Relaxed crystal structures

LiZrRuSb (F-43m), relaxed in PBE:
{"group": "F-43m", "cell": {"a": 6.449}, "sites": [["Sb", "4a", 0, 0, 0], ["Zr", "4b", 0.5, 0.5, 0.5], ["Ru", "4c", 0.25, 0.25, 0.25], ["Li", "4d", 0.75, 0.75, 0.75]]}

Li3YSb2 (P-3m1), relaxed in PBE:
{"group": "P-3m1", "cell": {"a": 4.542, "c": 7.157}, "sites": [["Y", "1a", 0, 0, 0], ["Sb", "2d", "1/3", "2/3", 0.2487], ["Li", "2d", "1/3", "2/3", 0.65], ["Li", "1b", 0, 0, 0.5]]}

Li3AlSb2 (I-42d), relaxed in PBE:
{"group": "I-42d", "cell": {"a": 6.535, "c": 12.739}, "sites": [["Al", "4a", 0, 0, 0], ["Li", "4b", 0, 0, 0.5], ["Li", "8c", 0, 0, 0.2551], ["Sb", "8d", 0.2324, 0.25, 0.125]]}
